Relaxed structures from a DFT study of Al(N(CH3)2)2Br adsorbed on Al-terminated Al3Ti(110)

They can include metastable forms and reference structures, such as a clean host or a free molecule. Learned potentials proposed many of the starting structures, and made any amorphous part.

A slab (Al67BrC4H12N2Ti18), relaxed in rev-vdW-DF2 with the first 48 atoms held:
104
Lattice="10.842 0 0 -2.7105 12.9145 0 0 0 25" pbc="T T F"
Al 1.355 2.152 6
Al 4.066 2.152 6
Al 6.776 2.152 6
Al 9.487 2.152 6
Al -1.355 6.457 6
Al 1.355 6.457 6
Al 4.066 6.457 6
Al 6.776 6.457 6
Al -1.355 10.762 6
Al 1.355 10.762 6
Al 4.066 10.762 6
Al 6.776 10.762 6
Al 0 0 7.355
Ti 2.711 0 7.355
Al 5.421 0 7.355
Ti 8.132 0 7.355
Ti 0 4.305 7.355
Al 2.71 4.305 7.355
Ti 5.421 4.305 7.355
Al 8.132 4.305 7.355
Al 0 8.61 7.355
Ti 2.711 8.61 7.355
Al 5.421 8.61 7.355
Ti 8.131 8.61 7.355
Al 1.355 2.152 8.71
Al 4.066 2.152 8.71
Al 6.776 2.152 8.71
Al 9.487 2.152 8.71
Al -1.355 6.457 8.71
Al 1.355 6.457 8.71
Al 4.066 6.457 8.71
Al 6.776 6.457 8.71
Al -1.355 10.762 8.71
Al 1.355 10.762 8.71
Al 4.066 10.762 8.71
Al 6.776 10.762 8.71
Ti 0 0 10.066
Al 2.711 0 10.066
Ti 5.421 0 10.066
Al 8.132 0 10.066
Al 0 4.305 10.066
Ti 2.71 4.305 10.066
Al 5.421 4.305 10.066
Ti 8.132 4.305 10.066
Ti 0 8.61 10.066
Al 2.711 8.61 10.066
Ti 5.421 8.61 10.066
Al 8.131 8.61 10.066
Al 1.358 2.147 11.413
Al 4.071 2.15 11.412
Al 6.783 2.159 11.41
Al 9.491 2.154 11.413
Al 1.352 6.456 11.371
Al 4.063 6.453 11.406
Al 6.774 6.458 11.37
Al 9.481 6.464 11.447
Al -1.361 10.756 11.448
Al 1.352 10.763 11.373
Al 4.063 10.767 11.405
Al 6.774 10.763 11.366
Ti 8.135 0 12.782
Ti 0.011 4.312 12.787
Ti 5.425 4.311 12.781
Ti 2.7 8.61 12.764
Ti 8.107 8.61 12.801
Ti 0.012 12.903 12.787
Al 5.382 8.608 12.898
Al 5.434 0.022 12.955
Al 2.722 4.282 12.957
Al 8.14 4.35 12.996
Al -0.013 8.612 12.973
Al -2.703 12.873 12.998
Al 1.39 6.434 13.987
Al 6.731 6.503 13.978
Al 6.731 10.717 13.973
Al 1.39 10.784 13.989
Al 1.359 2.143 14.067
Al 4.07 2.148 14.069
Al 6.787 2.159 14.063
Al 9.497 2.162 14.064
Al 4.06 6.464 14.062
Al 4.061 10.755 14.059
Al -1.324 6.461 14.222
Al -1.325 10.764 14.225
Al 8.331 8.612 15.63
N 9.317 6.929 16.175
N -1.536 10.301 16.177
H 7.489 5.825 16.387
H 0.475 7.636 16.396
H 0.47 9.613 16.414
H 7.468 11.393 16.375
H 8.968 4.938 16.847
H -1.904 12.293 16.837
C 8.473 5.926 16.871
C -0.25 6.998 16.919
C -0.265 10.246 16.93
C 8.451 11.302 16.864
H 0.193 5.989 17.007
H 0.168 11.259 17.017
Br 6.444 8.607 17.09
H 8.297 6.222 17.918
H -0.405 7.395 17.937
H -0.423 9.851 17.948
H 8.272 11.01 17.912

A slab (Al67BrC4H12N2Ti18), relaxed in rev-vdW-DF2 with the first 48 atoms held:
104
Lattice="10.842 0 0 -2.7105 12.9145 0 0 0 25" pbc="T T F"
Al 1.355 2.152 6
Al 4.066 2.152 6
Al 6.776 2.152 6
Al 9.487 2.152 6
Al -1.355 6.457 6
Al 1.355 6.457 6
Al 4.066 6.457 6
Al 6.776 6.457 6
Al -1.355 10.762 6
Al 1.355 10.762 6
Al 4.066 10.762 6
Al 6.776 10.762 6
Al 0 0 7.355
Ti 2.711 0 7.355
Al 5.421 0 7.355
Ti 8.132 0 7.355
Ti 0 4.305 7.355
Al 2.71 4.305 7.355
Ti 5.421 4.305 7.355
Al 8.132 4.305 7.355
Al 0 8.61 7.355
Ti 2.711 8.61 7.355
Al 5.421 8.61 7.355
Ti 8.131 8.61 7.355
Al 1.355 2.152 8.71
Al 4.066 2.152 8.71
Al 6.776 2.152 8.71
Al 9.487 2.152 8.71
Al -1.355 6.457 8.71
Al 1.355 6.457 8.71
Al 4.066 6.457 8.71
Al 6.776 6.457 8.71
Al -1.355 10.762 8.71
Al 1.355 10.762 8.71
Al 4.066 10.762 8.71
Al 6.776 10.762 8.71
Ti 0 0 10.066
Al 2.711 0 10.066
Ti 5.421 0 10.066
Al 8.132 0 10.066
Al 0 4.305 10.066
Ti 2.71 4.305 10.066
Al 5.421 4.305 10.066
Ti 8.132 4.305 10.066
Ti 0 8.61 10.066
Al 2.711 8.61 10.066
Ti 5.421 8.61 10.066
Al 8.131 8.61 10.066
Al 1.354 2.154 11.4
Al 4.064 2.16 11.387
Al 9.487 2.15 11.354
Al 1.354 6.454 11.409
Al 4.069 6.461 11.413
Al 6.779 6.455 11.42
Al 9.482 6.453 11.413
Al -1.354 10.751 11.389
Al 1.353 10.767 11.364
Al 4.06 10.773 11.368
Al 6.781 2.154 11.454
Al 6.77 10.762 11.456
Ti 2.712 -0.001 12.762
Ti -0.004 4.296 12.779
Ti 5.414 4.294 12.802
Ti 2.702 8.618 12.76
Ti 8.136 8.617 12.803
Ti 5.406 12.907 12.775
Al 5.41 0.032 12.94
Al -2.696 12.869 12.884
Al 2.703 4.319 12.957
Al 8.121 4.268 13.009
Al -0.004 8.578 12.951
Al 5.438 8.649 13.042
Al 9.517 2.1 13.933
Al 1.359 2.149 14.038
Al 4.043 2.171 14.02
Al -1.337 10.743 14.021
Al 4.005 10.71 14.021
Al 1.316 10.761 13.994
Al 1.356 6.458 14.066
Al 4.062 6.46 14.065
Al 6.771 6.455 14.076
Al 9.477 6.455 14.067
Al 6.772 2.144 14.256
Al 6.822 10.887 14.263
Al 5.11 12.75 15.493
H 10.66 0.414 15.97
N 7.097 1.549 16.223
N 6.641 11.658 16.185
H 9.065 2.376 16.408
H 5.063 0.991 16.527
Br 3.366 11.226 16.601
H -2.132 11.887 16.687
C 7.777 12.481 16.651
H 5.741 9.815 16.789
C 8.096 2.375 16.938
C 5.853 1.567 17.027
H 7.76 3.424 17.012
C 6.496 10.53 17.138
H 5.507 2.608 17.151
H 7.462 10 17.221
H 7.582 12.869 17.667
H 6.019 1.128 18.025
H 8.266 1.988 17.958
H 6.202 10.885 18.14

A slab (Al67BrC4H12N2Ti18), relaxed in rev-vdW-DF2 with the first 48 atoms held:
104
Lattice="10.842 0 0 -2.7105 12.9145 0 0 0 25" pbc="T T F"
Al 1.355 2.152 6
Al 4.066 2.152 6
Al 6.776 2.152 6
Al 9.487 2.152 6
Al -1.355 6.457 6
Al 1.355 6.457 6
Al 4.066 6.457 6
Al 6.776 6.457 6
Al -1.355 10.762 6
Al 1.355 10.762 6
Al 4.066 10.762 6
Al 6.776 10.762 6
Al 0 0 7.355
Ti 2.711 0 7.355
Al 5.421 0 7.355
Ti 8.132 0 7.355
Ti 0 4.305 7.355
Al 2.71 4.305 7.355
Ti 5.421 4.305 7.355
Al 8.132 4.305 7.355
Al 0 8.61 7.355
Ti 2.711 8.61 7.355
Al 5.421 8.61 7.355
Ti 8.131 8.61 7.355
Al 1.355 2.152 8.71
Al 4.066 2.152 8.71
Al 6.776 2.152 8.71
Al 9.487 2.152 8.71
Al -1.355 6.457 8.71
Al 1.355 6.457 8.71
Al 4.066 6.457 8.71
Al 6.776 6.457 8.71
Al -1.355 10.762 8.71
Al 1.355 10.762 8.71
Al 4.066 10.762 8.71
Al 6.776 10.762 8.71
Ti 0 0 10.066
Al 2.711 0 10.066
Ti 5.421 0 10.066
Al 8.132 0 10.066
Al 0 4.305 10.066
Ti 2.71 4.305 10.066
Al 5.421 4.305 10.066
Ti 8.132 4.305 10.066
Ti 0 8.61 10.066
Al 2.711 8.61 10.066
Ti 5.421 8.61 10.066
Al 8.131 8.61 10.066
Al 4.066 2.149 11.354
Al 6.777 2.15 11.355
Al 1.357 2.163 11.432
Al 9.486 2.164 11.431
Al -1.354 6.455 11.402
Al 1.355 6.455 11.404
Al 4.065 6.462 11.403
Al 6.778 6.462 11.401
Al -1.356 10.765 11.412
Al 1.351 10.753 11.41
Al 4.07 10.756 11.411
Al 6.777 10.768 11.411
Ti 2.719 0.005 12.776
Ti 8.123 0.006 12.775
Ti 0 4.291 12.841
Ti 5.422 4.304 12.752
Ti 2.711 8.601 12.79
Ti 8.131 8.611 12.789
Al 2.727 4.29 12.905
Al 8.116 4.285 12.909
Al 2.71 12.854 12.93
Al -0.001 8.59 12.993
Al 5.422 8.618 12.965
Al 0.001 0.098 13.065
Al 4.119 2.119 13.953
Al 6.724 2.118 13.955
Al 4.072 6.457 14.048
Al 6.772 6.46 14.048
Al 1.365 6.426 14.053
Al 9.478 6.425 14.054
Al -1.355 10.777 14.06
Al 1.348 10.759 14.07
Al 4.071 10.762 14.07
Al 6.779 10.78 14.058
Al 1.472 2.19 14.19
Al 9.373 2.182 14.188
Al -0.004 3.873 15.736
H 2.73 4.523 15.934
H 8.082 4.472 15.955
N 1.568 2.74 16.148
N 9.285 2.715 16.148
H 3.659 3.085 16.441
H 7.19 3.011 16.46
H 9.927 0.735 16.632
C 2.691 3.613 16.552
C 8.146 3.561 16.567
H 0.977 0.75 16.659
C 9.276 1.524 17.026
C 1.608 1.56 17.041
H 8.254 1.105 17.058
H 2.64 1.17 17.077
Br -0.022 5.624 17.341
H 2.578 3.917 17.607
H 8.26 3.86 17.623
H 1.297 1.817 18.068
H 9.582 1.775 18.056
